Relaxed point defects in Ga5As3Te3 (Pc)

Each is one defect in a periodic cell, named by the atoms that it adds and removes. Nearby atoms may have rearranged, and its site needn't be the most stable one. Unless it was free, the lattice is the bulk crystal's, which may come from another functional.

One interstitial As atom (As19Ga30Te18, charge -3), loosely relaxed in r2SCAN+rVV10:
67
Lattice="9.3756 0 -6.6174 0 -12.2728 0 -2.3703 0 -13.2827" pbc="T T T"
Te 5.989 -0.667 -17.602
As 7.089 -5.27 -17.418
Te 3.46 -11.17 -17.32
Te 6.899 -9.425 -17.339
As 3.695 -3.177 -17.333
Ga 5.813 -7.155 -16.602
Ga 6.381 -3.067 -16.648
Te 5.683 -11.319 -14.158
As 2.386 -5.224 -14.185
As 2.323 -9.166 -14.116
As -1.159 -7.157 -14.116
As 5.887 -7.168 -14.131
Te 5.82 -2.956 -14.067
Te -1.235 -2.959 -13.978
Te 2.509 -1.07 -14.009
Ga 8.126 -11.23 -13.367
Ga 1.088 -11.171 -13.308
Ga 4.68 -9.135 -13.324
Ga 1.186 -7.172 -13.281
Ga 4.699 -5.221 -13.302
Ga -2.358 -5.23 -13.244
Ga 1.29 -3.297 -13.161
Te 4.564 -1.06 -10.978
As -0.91 -1.996 -10.859
Te 1.484 -11.196 -10.752
As 1.222 -7.175 -10.812
As 8.212 -7.147 -10.796
As 4.779 -5.243 -10.829
Te 8.352 -11.272 -10.674
Te 4.571 -9.394 -10.688
As 1.31 -3.253 -10.736
As 8.235 -3.173 -10.737
Ga 0.067 -9.165 -9.979
Ga 0.077 -5.201 -10.005
Ga 3.641 -3.256 -10.035
Ga 6.907 -1.186 -10.035
Ga 7.055 -9.117 -9.901
Ga 3.518 -7.119 -9.936
Ga 7.062 -5.161 -9.93
Ga -0.998 -12.17 -9.56
Te 3.412 -11.338 -7.627
As -0.001 -9.203 -7.502
As 3.54 -7.148 -7.474
As 0.017 -5.194 -7.507
As 7.062 -9.164 -7.441
As 7.067 -5.182 -7.445
Te 3.465 -2.992 -7.41
Te 7.216 -1.041 -7.431
Te 0.245 -1.084 -7.207
Ga 5.775 -11.147 -6.691
Ga 2.353 -9.165 -6.744
Ga -1.153 -7.192 -6.672
Ga 5.872 -7.179 -6.623
Ga 2.317 -5.222 -6.606
Ga -1.088 -3.198 -6.562
Ga 5.928 -3.197 -6.492
Te 2.293 -1.061 -4.301
As 5.848 -7.137 -4.163
As 2.352 -5.195 -4.156
Te 2.118 -9.36 -4.106
Ga 4.701 -5.095 -3.39
Ga 4.638 -1.266 -3.354
Ga 4.572 -9.023 -3.279
Ga 1.122 -7.091 -3.292
Ga 1.208 -3.189 -3.334
Te 1.093 -11.36 -0.967
Ga 0.055 -9.187 -0.069

One interstitial As atom (As19Ga30Te18, charge +2, atomic moments summing to 0.6 μB), loosely relaxed in r2SCAN+rVV10:
67
Lattice="9.3756 0 -6.6174 0 -12.2728 0 -2.3703 0 -13.2827" pbc="T T T"
As 3.514 -7.101 -17.422
As 7.058 -5.138 -17.412
As 3.492 -3.126 -17.413
Te 3.651 -11.23 -17.327
Te 6.91 -9.33 -17.295
Te 6.796 -0.746 -17.083
Ga 5.827 -3.189 -16.654
Ga 2.32 -5.123 -16.576
Ga 2.354 -9.064 -16.529
Ga 5.812 -7.047 -16.533
Te 5.74 -11.323 -14.153
As 2.399 -9.1 -14.081
As -1.165 -7.168 -14.105
As 5.914 -7.117 -14.09
As 2.391 -5.185 -14.098
Te 5.72 -2.934 -14.034
Te 2.557 -1.027 -14.019
Ga 1.207 -11.108 -13.307
Ga 8.137 -11.142 -13.308
Ga 4.75 -9.102 -13.317
Ga 1.166 -7.145 -13.244
Ga 4.687 -5.22 -13.215
Ga 1.285 -3.207 -13.201
As -1.18 -0.956 -12.68
Te 4.591 -0.979 -10.934
As 1.187 -7.105 -10.775
As 8.213 -7.12 -10.769
As 4.705 -5.156 -10.764
As 1.187 -3.131 -10.752
As 8.195 -3.121 -10.774
Te 1.412 -11.199 -10.673
Te 8.385 -11.249 -10.666
Te 4.57 -9.36 -10.7
Ga 3.569 -3.133 -10.006
Ga 0.013 -1.097 -9.971
Ga 6.946 -1.13 -9.995
Ga 0.034 -9.07 -9.88
Ga 7.052 -9.099 -9.89
Ga 3.509 -7.095 -9.917
Ga 0.009 -5.126 -9.929
Ga 7.034 -5.132 -9.945
Te 3.411 -11.329 -7.621
As 3.526 -7.16 -7.465
As 7.012 -5.168 -7.463
As 0.016 -5.14 -7.462
As 7.025 -9.158 -7.431
As 0.02 -9.146 -7.429
Te 3.398 -2.928 -7.383
Te 0.24 -1.017 -7.322
Te 7.245 -1.028 -7.348
Ga 5.765 -11.156 -6.684
Ga 2.38 -9.173 -6.707
Ga 9.342 -9.095 -6.618
Ga 5.836 -7.161 -6.615
Ga -1.148 -7.138 -6.627
Ga 9.277 -5.326 -6.553
Ga 2.345 -5.217 -6.633
Ga -1.162 -3.159 -6.611
Ga 5.882 -3.175 -6.582
Te 2.245 -0.893 -4.262
As 2.38 -5.162 -4.179
Te 2.237 -9.312 -4.045
Ga 1.208 -3.116 -3.609
Ga 4.611 -1.134 -3.371
Ga 1.134 -7.054 -3.281
Te 1.172 -11.181 -1.084
Te 1.197 -3.264 -0.932

One interstitial As atom (As19Ga30Te18, charge -2, atomic moments summing to 0.6 μB), relaxed in r2SCAN+rVV10:
67
Lattice="9.3756 0 -6.6174 0 -12.2728 0 -2.3703 0 -13.2827" pbc="T T T"
Ga 7.009 -5.23 -19.87
Te 6.132 -0.613 -17.559
Te 6.903 -9.394 -17.352
As 7.057 -5.285 -17.426
Te 3.482 -11.177 -17.301
As 3.678 -3.167 -17.345
Ga 6.336 -3.075 -16.669
Ga 5.785 -7.155 -16.591
Te 5.725 -11.284 -14.167
As 2.4 -5.242 -14.2
As 2.32 -9.18 -14.092
As -1.159 -7.15 -14.128
As 5.889 -7.15 -14.126
Te 5.794 -2.929 -14.079
Te -1.227 -2.979 -14.021
Te 2.521 -1.069 -14.013
Ga 1.076 -11.188 -13.299
Ga 4.683 -9.115 -13.325
Ga 1.177 -7.178 -13.287
Ga 4.702 -5.207 -13.3
Ga 8.105 -11.138 -13.238
Ga 1.304 -3.312 -13.212
Te 4.564 -1.04 -10.971
As -0.829 -2.198 -10.9
As 1.207 -7.192 -10.814
As 8.207 -7.143 -10.789
As 4.775 -5.233 -10.828
As 1.367 -3.376 -10.793
Te 1.384 -11.233 -10.692
Te 4.546 -9.395 -10.698
As 8.235 -3.158 -10.748
Te 8.356 -11.26 -10.61
Ga 0.041 -5.238 -10.001
Ga 3.667 -3.24 -10.013
Ga 6.907 -1.183 -10.02
Ga 0.045 -9.132 -9.942
Ga 7.029 -9.106 -9.883
Ga 3.505 -7.113 -9.939
Ga 7.06 -5.154 -9.937
Ga -0.863 -0.175 -9.656
Te 3.425 -11.316 -7.612
As 0.005 -9.17 -7.471
As 3.542 -7.135 -7.482
As 0.01 -5.159 -7.508
As 7.059 -5.166 -7.453
As 7.058 -9.153 -7.429
Te 3.439 -2.97 -7.402
Te 7.223 -1.045 -7.405
Te 0.186 -0.98 -7.257
Ga 5.785 -11.143 -6.674
Ga 2.366 -9.144 -6.729
Ga -1.159 -7.156 -6.661
Ga 5.87 -7.164 -6.624
Ga 2.313 -5.217 -6.616
Ga -1.118 -3.164 -6.579
Ga 5.912 -3.192 -6.5
Te 2.268 -1.042 -4.313
As 5.835 -7.15 -4.163
As 2.366 -5.193 -4.171
Te 2.12 -9.365 -4.1
Ga 4.715 -5.107 -3.387
Ga 1.213 -3.193 -3.371
Ga 4.625 -1.255 -3.37
Ga 4.569 -9.045 -3.261
Ga 1.127 -7.089 -3.299
Te 1.09 -11.356 -0.958
Ga 0.059 -9.172 -0.081

One interstitial Ga atom (As18Ga31Te18, charge +3), relaxed in r2SCAN+rVV10:
67
Lattice="9.3756 0 -6.6174 0 -12.2728 0 -2.3703 0 -13.2827" pbc="T T T"
Ga 6.935 -5.304 -19.795
As 3.533 -7.113 -17.403
As 7.079 -5.178 -17.373
As 3.516 -3.128 -17.37
Te 3.717 -11.24 -17.301
Te 6.925 -9.367 -17.288
Te 6.921 -0.89 -17.231
Ga 2.338 -5.137 -16.559
Ga 5.845 -3.246 -16.607
Ga 2.376 -9.081 -16.519
Ga 5.825 -7.088 -16.51
Te 5.758 -11.322 -14.167
As 2.384 -9.124 -14.067
As -1.138 -7.135 -14.098
As 5.896 -7.127 -14.068
As 2.376 -5.169 -14.085
Te -1.153 -3.142 -14.112
Te 5.754 -2.907 -14.006
Te 2.605 -1.013 -14.02
Ga 1.217 -11.142 -13.287
Ga 8.146 -11.116 -13.33
Ga -2.362 -9.078 -13.271
Ga 4.747 -9.129 -13.298
Ga 1.181 -7.146 -13.227
Ga 4.692 -5.199 -13.219
Ga 1.351 -3.161 -13.154
Ga -2.284 -0.942 -13.183
Te 4.577 -0.938 -10.892
As 1.214 -7.124 -10.765
As 8.233 -7.127 -10.765
As 4.727 -5.153 -10.766
As 8.238 -3.148 -10.779
Te 1.406 -11.232 -10.676
Te 8.439 -11.232 -10.687
Te 4.57 -9.356 -10.675
As 1.242 -3.156 -10.725
Ga 6.997 -1.123 -10.193
Ga 3.621 -3.134 -9.984
Ga 0.078 -1.144 -9.978
Ga 0.042 -9.083 -9.879
Ga 7.056 -9.102 -9.901
Ga 3.528 -7.079 -9.891
Ga 0.035 -5.151 -9.92
Ga 7.047 -5.145 -9.948
Te 3.406 -11.323 -7.577
As 0.038 -5.163 -7.458
As 7.057 -5.181 -7.464
Te 7.001 -1.021 -7.458
As 0.037 -9.131 -7.432
As 7.071 -9.124 -7.438
As 3.55 -7.124 -7.438
Te 3.416 -2.919 -7.359
Te 0.217 -1.016 -7.362
Ga 2.391 -9.137 -6.707
Ga 5.724 -11 -6.615
Ga 5.862 -7.152 -6.594
Ga -1.157 -7.144 -6.621
Ga 2.345 -5.2 -6.585
Ga -1.123 -3.186 -6.619
Ga 5.859 -3.294 -6.515
Te 2.264 -0.874 -4.28
Te 2.266 -9.301 -4.06
As 2.389 -5.14 -4.126
Ga 1.239 -3.078 -3.556
Ga 4.624 -1.12 -3.373
Ga 1.157 -7.057 -3.274
Te 1.197 -11.189 -1.098

One interstitial Ga atom (As18Ga31Te18, charge +1), loosely relaxed in r2SCAN+rVV10:
67
Lattice="9.3756 0 -6.6174 0 -12.2728 0 -2.3703 0 -13.2827" pbc="T T T"
Te 6.963 -1.062 -17.715
Te 6.881 -9.134 -17.452
As 7.015 -5.103 -17.425
As 3.477 -3.115 -17.402
Te 3.689 -11.25 -17.308
Ga 5.825 -3.136 -16.635
Ga 2.322 -9.101 -16.548
Ga 5.737 -6.957 -16.545
Ga 7.536 -11.374 -15.89
As 2.307 -9.131 -14.095
As 5.866 -7.107 -14.109
As 2.324 -5.168 -14.122
Te 5.708 -2.921 -14.017
Te 2.469 -1.042 -14.03
Te 5.62 -11.401 -13.906
Ga 1.072 -11.134 -13.336
Ga 4.651 -9.062 -13.345
Ga 1.123 -7.141 -13.264
Ga 8.139 -11.125 -13.199
Ga 8.186 -7.134 -13.232
Ga 4.629 -5.201 -13.237
Ga 1.158 -3.208 -13.243
Ga 8.198 -3.197 -13.202
Te 4.536 -0.997 -10.882
As 1.161 -7.133 -10.786
As 8.196 -7.128 -10.759
As 4.71 -5.173 -10.787
As 1.215 -3.221 -10.79
As 8.194 -3.126 -10.75
Te 1.379 -11.271 -10.712
Te 4.531 -9.331 -10.719
Te 8.408 -11.266 -10.576
Ga -0.002 -1.23 -10.071
Ga 3.564 -3.189 -10.007
Ga 6.911 -1.146 -9.995
Ga 0.012 -9.131 -9.893
Ga 7.015 -9.107 -9.895
Ga 3.468 -7.067 -9.915
Ga -0.037 -5.162 -9.948
Ga 7.024 -5.132 -9.936
Te 3.391 -11.29 -7.591
As 3.509 -7.118 -7.465
As -0.013 -5.16 -7.475
As 7.013 -5.143 -7.459
As -0.012 -9.131 -7.424
As 7 -9.139 -7.445
Te 3.355 -2.928 -7.398
Te 0.145 -1.047 -7.389
Te 7.179 -1.029 -7.357
Ga 5.753 -11.137 -6.67
Ga 2.364 -9.124 -6.687
Ga 5.832 -7.134 -6.628
Ga 2.302 -5.194 -6.611
Ga 9.322 -5.194 -6.599
Ga 5.839 -3.173 -6.574
Te 2.21 -0.95 -4.333
As 2.336 -5.134 -4.164
Te 2.202 -9.346 -4.059
As 5.821 -7.103 -4.15
Ga 1.189 -3.117 -3.425
Ga 4.563 -1.122 -3.388
Ga 1.145 -7.061 -3.303
Ga 4.65 -5.113 -3.314
Te 1.064 -11.329 -0.925
As 1.179 -7.102 -0.855
Te 1.049 -2.949 -0.791
Ga 0.005 -9.123 -0.203

One interstitial Ga atom (As18Ga31Te18, charge +2, atomic moments summing to 0.6 μB), loosely relaxed in r2SCAN+rVV10:
67
Lattice="9.3756 0 -6.6174 0 -12.2728 0 -2.3703 0 -13.2827" pbc="T T T"
Ga 6.956 -5.285 -19.817
As 3.531 -7.112 -17.409
As 7.077 -5.174 -17.388
As 3.52 -3.138 -17.375
Te 3.711 -11.24 -17.315
Te 6.919 -9.366 -17.295
Te 6.866 -0.875 -17.083
Ga 2.333 -5.135 -16.559
Ga 5.852 -3.242 -16.603
Ga 2.372 -9.083 -16.52
Ga 5.829 -7.084 -16.517
Te 5.75 -11.301 -14.148
As 2.39 -9.114 -14.068
As -1.146 -7.138 -14.091
As 5.911 -7.128 -14.073
As 2.387 -5.17 -14.083
Te 5.737 -2.945 -13.998
Te 2.577 -1.012 -14.014
Ga 1.191 -11.118 -13.309
Ga 8.15 -11.133 -13.33
Ga -2.343 -9.091 -13.285
Ga 4.747 -9.11 -13.289
Ga 1.182 -7.142 -13.233
Ga 4.693 -5.219 -13.203
Ga 1.312 -3.174 -13.184
Ga -2.179 -0.866 -13.1
Te 4.575 -0.963 -10.917
As 1.207 -7.128 -10.769
As 8.233 -7.125 -10.763
As 4.728 -5.16 -10.756
As 8.241 -3.141 -10.774
Te 1.381 -11.253 -10.691
Te 8.424 -11.247 -10.683
Te 4.572 -9.357 -10.67
As 1.226 -3.145 -10.745
Ga 6.982 -1.132 -10.145
Ga 3.601 -3.144 -9.986
Ga 0.027 -1.153 -9.959
Ga 0.04 -9.096 -9.888
Ga 7.06 -9.103 -9.895
Ga 3.526 -7.085 -9.899
Ga 0.035 -5.143 -9.932
Ga 7.053 -5.137 -9.94
Te 3.408 -11.302 -7.583
As 3.554 -7.126 -7.456
As 0.035 -5.156 -7.467
As 7.059 -5.176 -7.458
As 0.028 -9.138 -7.441
As 7.077 -9.134 -7.432
Te 3.412 -2.93 -7.356
Te 7.053 -1.026 -7.434
Te 0.245 -1.022 -7.336
Ga 2.385 -9.122 -6.711
Ga 5.741 -11.039 -6.641
Ga 5.866 -7.155 -6.603
Ga -1.145 -7.144 -6.626
Ga 2.347 -5.212 -6.599
Ga -1.132 -3.179 -6.617
Ga 5.872 -3.268 -6.526
Te 2.268 -0.897 -4.269
Te 2.263 -9.298 -4.076
As 2.39 -5.154 -4.147
Ga 1.244 -3.104 -3.538
Ga 4.632 -1.128 -3.367
Ga 1.157 -7.059 -3.267
Te 1.233 -11.092 -1.193
Te 1.203 -3.157 -0.855

Te in place of one Ga atom (As18Ga29Te19, charge +3), loosely relaxed in r2SCAN+rVV10:
66
Lattice="9.3756 0 -6.6174 0 -12.2728 0 -2.3703 0 -13.2827" pbc="T T T"
Ga 6.95 -5.178 -19.801
Te 6.942 -1.008 -17.579
As 3.491 -7.135 -17.401
As 7.022 -5.23 -17.363
As 3.527 -3.167 -17.4
Te 3.628 -11.266 -17.332
Te 6.721 -9.579 -16.887
Ga 2.321 -5.138 -16.556
Ga 5.89 -3.169 -16.641
Ga 2.347 -1.193 -16.56
Ga 2.303 -9.099 -16.545
Ga 5.759 -7.099 -16.442
Te 5.873 -11.073 -14.467
As 2.33 -9.186 -14.095
As 2.339 -5.156 -14.082
As 5.847 -7.032 -14.013
Te -1.309 -2.953 -13.969
Te 5.782 -2.867 -14.019
Te 2.706 -1.093 -13.965
Ga 1.158 -11.282 -13.441
Te -2.299 -9.132 -13.282
Ga 4.672 -9.027 -13.299
Ga 1.199 -7.179 -13.242
Ga 4.644 -5.089 -13.182
Ga 1.206 -3.173 -13.195
Te 4.553 -0.916 -10.875
Te 1.259 -11.277 -10.787
As 1.115 -7.157 -10.776
As 8.18 -7.095 -10.783
As 8.207 -3.131 -10.75
Te 8.306 -11.263 -10.736
Te 4.521 -9.372 -10.7
As 4.662 -5.106 -10.734
As 1.172 -3.151 -10.741
Ga 7.034 -9.088 -9.961
Ga 3.513 -3.09 -9.977
Ga -0.092 -1.18 -9.998
Ga 6.915 -1.171 -10.004
Ga -0.017 -9.146 -9.858
Ga 3.457 -7.072 -9.94
Ga -0.022 -5.144 -9.929
Ga 6.996 -5.113 -9.932
Te 3.397 -11.293 -7.628
As 6.914 -9.171 -7.478
As 3.558 -7.093 -7.486
As 0.025 -5.15 -7.461
As 7.05 -5.149 -7.456
As 0.07 -9.11 -7.422
Te 0.24 -1.015 -7.356
Te 7.274 -1.037 -7.372
Te 3.402 -2.871 -7.311
Ga 5.747 -11.265 -6.674
Ga -1.147 -11.113 -6.729
Ga 2.434 -9.091 -6.722
Ga -1.175 -7.128 -6.635
Ga 5.853 -7.099 -6.587
Ga 2.341 -5.171 -6.621
Ga -1.123 -3.174 -6.586
Ga 5.9 -3.175 -6.571
As 2.384 -5.098 -4.162
Te 2.204 -9.283 -4.121
Te 2.21 -0.838 -3.94
Ga 1.128 -7.028 -3.387
Ga 1.15 -3.186 -3.304
Te 1.374 -11.692 -1.551
As 1.259 -6.968 -0.918

Te in place of one Ga atom (As18Ga29Te19, charge +1), relaxed in r2SCAN+rVV10:
66
Lattice="9.3756 0 -6.6174 0 -12.2728 0 -2.3703 0 -13.2827" pbc="T T T"
Ga 6.987 -5.155 -19.861
Te 6.95 -0.931 -17.531
As 3.526 -7.113 -17.429
As 7.052 -5.15 -17.407
As 3.552 -3.163 -17.439
Te 3.68 -11.271 -17.344
Te 6.906 -9.362 -17.321
Ga 5.91 -3.127 -16.674
Ga 2.359 -9.101 -16.603
Ga 2.34 -5.131 -16.58
Ga 5.837 -7.076 -16.544
Te 5.706 -11.321 -14.219
As 2.396 -8.973 -14.137
As -1.193 -7.091 -14.106
As 5.872 -7.119 -14.086
As 2.343 -5.185 -14.101
Te 2.828 -1.395 -14.1
Te 5.78 -2.962 -14.027
Te -1.291 -2.898 -14.036
Te 0.987 -11.169 -13.384
Ga 8.088 -11.146 -13.333
Ga 4.749 -9.135 -13.305
Ga 1.108 -7.098 -13.233
Ga 8.193 -7.136 -13.229
Ga 4.65 -5.201 -13.223
Ga 1.191 -3.223 -13.228
Te 4.588 -0.962 -10.918
As 1.173 -7.118 -10.771
As 8.223 -7.109 -10.762
As 4.709 -5.142 -10.771
As 1.188 -3.131 -10.766
Te 8.367 -11.253 -10.689
Te 4.566 -9.327 -10.678
As 8.24 -3.139 -10.739
Te 1.489 -11.24 -10.398
Ga 3.547 -3.134 -10.021
Ga -0.073 -1.151 -9.964
Ga 6.951 -1.162 -10.009
Ga 0.017 -9.09 -9.868
Ga 7.061 -9.083 -9.892
Ga 3.489 -7.057 -9.91
Ga -0.004 -5.12 -9.939
Ga 7.036 -5.124 -9.932
Te 3.354 -11.36 -7.545
As 3.511 -7.129 -7.458
As 0.022 -5.173 -7.463
As 7.047 -5.154 -7.463
As -0.021 -9.139 -7.419
As 6.991 -9.109 -7.442
Te 3.387 -2.938 -7.389
Te 7.22 -1.033 -7.375
Te 0.178 -1.03 -7.328
Ga 5.779 -11.143 -6.715
Ga 2.347 -9.135 -6.707
Ga 9.312 -9.029 -6.655
Ga 5.827 -7.119 -6.621
Ga 2.318 -5.205 -6.59
Ga -1.128 -3.207 -6.571
Ga 5.877 -3.191 -6.597
Te 2.256 -0.938 -4.212
Te 2.229 -9.336 -4.074
As 2.384 -5.146 -4.137
Ga 1.227 -3.135 -3.38
Ga 4.64 -1.209 -3.376
Ga 1.161 -7.062 -3.28
Te 0.777 -11.227 -1.088

Te in place of one Ga atom (As18Ga29Te19, charge +2, atomic moments summing to 0.6 μB), loosely relaxed in r2SCAN+rVV10:
66
Lattice="9.3756 0 -6.6174 0 -12.2728 0 -2.3703 0 -13.2827" pbc="T T T"
Ga 6.988 -5.189 -19.83
Te 6.938 -1.005 -17.573
Te 3.643 -11.27 -17.351
As 3.513 -7.139 -17.404
As 7.031 -5.232 -17.384
As 3.532 -3.159 -17.402
Te 6.781 -9.583 -16.874
Ga 5.9 -3.178 -16.65
Ga 2.334 -5.139 -16.566
Ga 2.323 -1.182 -16.574
Ga 2.321 -9.102 -16.548
Ga 5.802 -7.133 -16.468
Te 5.782 -11.201 -14.308
As -1.027 -6.938 -14.229
As 2.339 -9.171 -14.095
As 2.371 -5.136 -14.088
As 5.851 -7.06 -14.027
Te -1.314 -2.93 -13.983
Te 5.775 -2.88 -14.027
Te 2.664 -1.075 -13.968
Ga 1.132 -11.238 -13.418
Ga 4.681 -9.064 -13.305
Ga 1.239 -7.147 -13.251
Te -2.327 -9.074 -13.241
Ga 4.67 -5.108 -13.187
Ga 1.2 -3.169 -13.199
Te 4.575 -0.924 -10.903
Te 1.289 -11.27 -10.77
As 1.139 -7.143 -10.782
As 8.192 -7.103 -10.771
Te 8.327 -11.257 -10.724
Te 4.514 -9.359 -10.703
As 4.677 -5.108 -10.737
As 1.178 -3.142 -10.742
As 8.217 -3.131 -10.745
Ga 7.016 -9.097 -9.963
Ga 3.528 -3.087 -9.992
Ga -0.089 -1.165 -9.998
Ga 6.929 -1.162 -10
Ga -0.007 -9.13 -9.871
Ga 3.469 -7.064 -9.932
Ga -0.017 -5.14 -9.935
Ga 7.01 -5.117 -9.924
Te 3.326 -11.329 -7.614
As 6.838 -9.213 -7.509
As 3.545 -7.094 -7.481
As 0.012 -5.152 -7.462
As 0.048 -9.12 -7.426
As 7.061 -5.178 -7.448
Te 0.224 -1.016 -7.356
Te 7.25 -1.038 -7.363
Te 3.409 -2.88 -7.332
Ga 5.685 -11.272 -6.695
Ga -1.198 -11.122 -6.724
Ga 2.411 -9.101 -6.727
Ga -1.182 -7.138 -6.627
Ga 5.844 -7.136 -6.595
Ga 2.331 -5.168 -6.629
Ga -1.131 -3.172 -6.584
Ga 5.903 -3.196 -6.575
As 2.392 -5.092 -4.176
Te 2.22 -9.288 -4.122
Te 2.198 -0.829 -3.944
Ga 1.153 -7.024 -3.389
Ga 1.173 -3.168 -3.32
Te 1.306 -11.539 -1.462

As in place of one Ga atom (As19Ga29Te18, charge +2), loosely relaxed in r2SCAN+rVV10:
66
Lattice="9.3756 0 -6.6174 0 -12.2728 0 -2.3703 0 -13.2827" pbc="T T T"
Ga 6.967 -5.208 -19.823
Te 6.933 -1.01 -17.58
As 3.503 -7.136 -17.404
As 7.022 -5.216 -17.377
As 3.505 -3.144 -17.391
Te 3.643 -11.28 -17.318
Te 6.765 -9.551 -17.082
Ga 2.321 -5.137 -16.565
Ga 5.875 -3.164 -16.646
Ga 2.323 -9.108 -16.547
Ga 5.787 -7.114 -16.479
Te 5.872 -11.092 -14.497
As 2.351 -9.164 -14.088
As 2.334 -5.157 -14.087
As 5.869 -7.059 -14.04
Te -1.301 -2.975 -14.021
Te 5.744 -2.873 -14.027
Te 2.566 -1.019 -13.986
Ga 1.079 -11.162 -13.35
As -2.297 -9.117 -13.254
Ga 4.707 -9.058 -13.309
Ga 1.176 -7.177 -13.247
Ga 4.648 -5.127 -13.202
Ga 1.192 -3.172 -13.204
Te 4.569 -0.952 -10.912
As 1.13 -7.155 -10.776
As 8.197 -7.109 -10.776
As 4.674 -5.137 -10.751
As 8.212 -3.144 -10.751
Te 1.301 -11.272 -10.718
Te 8.317 -11.279 -10.737
Te 4.556 -9.383 -10.7
As 1.177 -3.154 -10.749
Ga 3.527 -3.117 -9.992
Ga -0.098 -1.181 -9.999
Ga 6.919 -1.183 -9.997
Ga -0.012 -9.14 -9.865
Ga 7.066 -9.103 -9.923
Ga 3.472 -7.095 -9.939
Ga -0.02 -5.144 -9.932
Ga 7.006 -5.127 -9.93
Te 3.457 -11.294 -7.636
As 3.581 -7.12 -7.486
As 0.027 -5.149 -7.46
As 7.074 -9.174 -7.434
As 0.069 -9.124 -7.424
As 7.051 -5.15 -7.45
Te 0.24 -1.023 -7.365
Te 7.278 -1.046 -7.367
Te 3.4 -2.897 -7.337
Ga 5.806 -11.216 -6.667
Ga -1.172 -11.127 -6.739
Ga 2.444 -9.118 -6.728
Ga -1.162 -7.134 -6.631
Ga 5.893 -7.133 -6.596
Ga 2.354 -5.198 -6.615
Ga -1.145 -3.168 -6.588
Ga 5.891 -3.173 -6.564
As 2.379 -5.133 -4.155
Te 2.22 -9.315 -4.121
Te 2.148 -0.839 -4.005
Ga 1.186 -3.159 -3.367
Ga 1.138 -7.066 -3.341
Ga 4.601 -1.175 -3.331
Te 1.105 -11.25 -1.191
As 1.21 -7.094 -0.865

As in place of one Ga atom (As19Ga29Te18, charge +1, atomic moments summing to 0.6 μB), loosely relaxed in r2SCAN+rVV10:
66
Lattice="9.3756 0 -6.6174 0 -12.2728 0 -2.3703 0 -13.2827" pbc="T T T"
Ga 6.991 -5.21 -19.852
Te 6.919 -0.999 -17.569
As 3.516 -7.133 -17.407
As 7.036 -5.209 -17.399
As 3.523 -3.144 -17.394
Te 3.66 -11.275 -17.327
Te 6.816 -9.512 -17.01
Ga 5.892 -3.173 -16.656
Ga 2.332 -5.136 -16.575
Ga 2.342 -9.107 -16.538
Ga 5.815 -7.12 -16.497
Te 5.768 -11.25 -14.273
As 2.346 -9.15 -14.08
As 5.863 -7.089 -14.051
As 2.346 -5.145 -14.095
Te -1.305 -2.952 -14.03
Te 5.744 -2.906 -14.033
Te 2.54 -1.017 -13.995
Ga 1.069 -11.144 -13.34
Ga 8.156 -11.132 -13.34
Ga 4.703 -9.097 -13.31
Ga 1.178 -7.148 -13.259
As -2.323 -9.104 -13.234
Ga 4.656 -5.153 -13.208
Ga 1.186 -3.17 -13.208
Te 4.58 -0.943 -10.932
As 1.151 -7.138 -10.781
As 8.204 -7.11 -10.772
As 4.686 -5.132 -10.756
As 1.18 -3.136 -10.753
Te 1.321 -11.258 -10.712
Te 8.361 -11.267 -10.709
Te 4.544 -9.358 -10.693
As 8.222 -3.135 -10.747
Ga 3.541 -3.106 -10.012
Ga -0.101 -1.156 -10.009
Ga 6.93 -1.16 -10.003
Ga -0.005 -9.116 -9.869
Ga 7.052 -9.105 -9.929
Ga 3.48 -7.077 -9.922
Ga -0.012 -5.135 -9.942
Ga 7.016 -5.122 -9.93
Te 3.418 -11.303 -7.624
As 7.029 -9.184 -7.459
As 3.564 -7.116 -7.469
As 0.016 -5.151 -7.465
As 7.056 -5.157 -7.451
As 0.046 -9.13 -7.421
Te 3.4 -2.903 -7.366
Te 0.218 -1.023 -7.372
Te 7.251 -1.044 -7.365
Ga 5.771 -11.206 -6.678
Ga 2.415 -9.122 -6.716
Ga -1.174 -7.14 -6.629
Ga 5.886 -7.145 -6.602
Ga 2.341 -5.188 -6.618
Ga -1.146 -3.17 -6.586
Ga 5.888 -3.184 -6.567
As 2.387 -5.132 -4.166
Te 2.202 -0.906 -4.152
Te 2.236 -9.329 -4.101
Ga 1.159 -7.061 -3.354
Ga 1.206 -3.152 -3.381
Ga 4.609 -1.171 -3.353
Te 1.081 -11.251 -1.101
As 1.247 -7.07 -0.904
